Relaxed surfaces of CaTiO3 (Pnma)

Miller indices refer to the conventional cell with roughly a = 5.4 Å, b = 7.6 Å, c = 5.4 Å. A slab's termination, or an adsorbate's site, needn't be the most stable one. Unless it was free, the lattice is the bulk crystal's, which may come from another functional.

A (010) slab (4 Ca, 12 O and 4 Ti atoms), relaxed in r2SCAN:
20
Lattice="5.3623 0 0 0 5.4507 0 0 0 22.6439" pbc="T T F"
O 0.463 0.066 7.43
Ca 2.63 5.271 7.806
O 3.801 1.23 8.998
O 4.054 3.961 8.984
Ti 0.003 0.069 9.103
Ti 2.792 2.729 9.642
O 1.497 4.2 9.64
O 1.257 1.459 9.739
Ca 0.153 2.908 11.254
O 4.851 5.355 11.284
Ca 2.528 0.183 11.39
O 3.192 2.63 11.36
O 1.424 4.185 12.904
Ti 5.251 0.003 13.002
O 1.184 1.475 13.004
Ti 2.678 2.794 13.54
O 4.242 3.955 13.646
O 3.99 1.236 13.66
Ca 0.051 2.546 14.838
O 2.218 2.791 15.214

A (010) slab with OH added as an adsorbate (4 Ca, 1 H, 13 O and 4 Ti atoms, net moment 1 μB), relaxed in r2SCAN with the first 12 atoms held:
22
Lattice="5.3623 0 0 0 5.4507 0 0 0 22.6439" pbc="T T F"
O 0.463 0.066 6.18
Ca 2.63 5.271 6.556
O 3.801 1.23 7.748
O 4.054 3.961 7.734
Ti 0.003 0.069 7.853
Ti 2.792 2.729 8.392
O 1.497 4.2 8.39
O 1.257 1.459 8.489
Ca 0.153 2.908 10.004
O 4.851 5.355 10.034
Ca 2.528 0.183 10.14
O 3.192 2.63 10.11
O 1.444 4.218 11.587
O 1.083 1.541 11.669
Ti 5.292 5.355 11.868
Ti 2.578 2.79 12.222
O 3.809 1.193 12.251
O 4.215 3.827 12.28
Ca 5.304 2.404 13.768
O 0.306 0.087 13.91
O 2.195 2.734 13.921
H 1.251 5.426 14.068

A (010) slab with OH added as an adsorbate (4 Ca, 1 H, 13 O and 4 Ti atoms, net moment 1 μB), relaxed in r2SCAN with the first 12 atoms held:
22
Lattice="5.3623 0 0 0 5.4507 0 0 0 22.6439" pbc="T T F"
O 0.463 0.066 6.18
Ca 2.63 5.271 6.556
O 3.801 1.23 7.748
O 4.054 3.961 7.734
Ti 0.003 0.069 7.853
Ti 2.792 2.729 8.392
O 1.497 4.2 8.39
O 1.257 1.459 8.489
Ca 0.153 2.908 10.004
O 4.851 5.355 10.034
Ca 2.528 0.183 10.14
O 3.192 2.63 10.11
O 1.461 4.227 11.623
O 1.049 1.534 11.72
Ti 5.33 5.397 11.831
O 3.734 1.151 12.103
Ti 2.664 2.837 12.207
O 4.274 3.801 12.254
Ca 0.069 2.465 13.719
O 5.247 0.191 13.936
O 2.339 2.688 13.914
H 4.354 5.37 14.181

A (010) slab (4 Ca, 12 O and 4 Ti atoms), relaxed in HSE06+D4 with the first 12 atoms held:
20
Lattice="5.3623 0 0 0 5.4507 0 0 0 22.6439" pbc="T T F"
O 0.463 0.066 6.18
Ca 2.63 5.271 6.556
O 3.801 1.23 7.748
O 4.054 3.961 7.734
Ti 0.003 0.069 7.853
Ti 2.792 2.729 8.392
O 1.497 4.2 8.39
O 1.257 1.459 8.489
Ca 0.153 2.908 10.004
O 4.851 5.355 10.034
Ca 2.528 0.183 10.14
O 3.192 2.63 10.11
O 1.405 4.175 11.649
Ti 5.252 0.009 11.736
O 1.196 1.463 11.73
Ti 2.689 2.797 12.264
O 4.013 1.258 12.38
O 4.223 3.979 12.369
Ca 0.068 2.578 13.532
O 2.229 2.786 13.919

A (010) slab with OH added as an adsorbate (4 Ca, 1 H, 13 O and 4 Ti atoms, net moment 1 μB), relaxed in HSE06+D4 with the first 12 atoms held:
22
Lattice="5.3623 0 0 0 5.4507 0 0 0 22.6439" pbc="T T F"
O 0.463 0.066 6.18
Ca 2.63 5.271 6.556
O 3.801 1.23 7.748
O 4.054 3.961 7.734
Ti 0.003 0.069 7.853
Ti 2.792 2.729 8.392
O 1.497 4.2 8.39
O 1.257 1.459 8.489
Ca 0.153 2.908 10.004
O 4.851 5.355 10.034
Ca 2.528 0.183 10.14
O 3.192 2.63 10.11
O 1.443 4.239 11.573
O 1.043 1.552 11.662
Ti 5.322 5.346 11.821
O 3.761 1.178 12.204
Ti 2.579 2.845 12.187
O 4.22 3.828 12.248
Ca 5.329 2.419 13.718
O 0.247 0.111 13.88
O 2.213 2.737 13.862
H 1.181 5.447 14.083
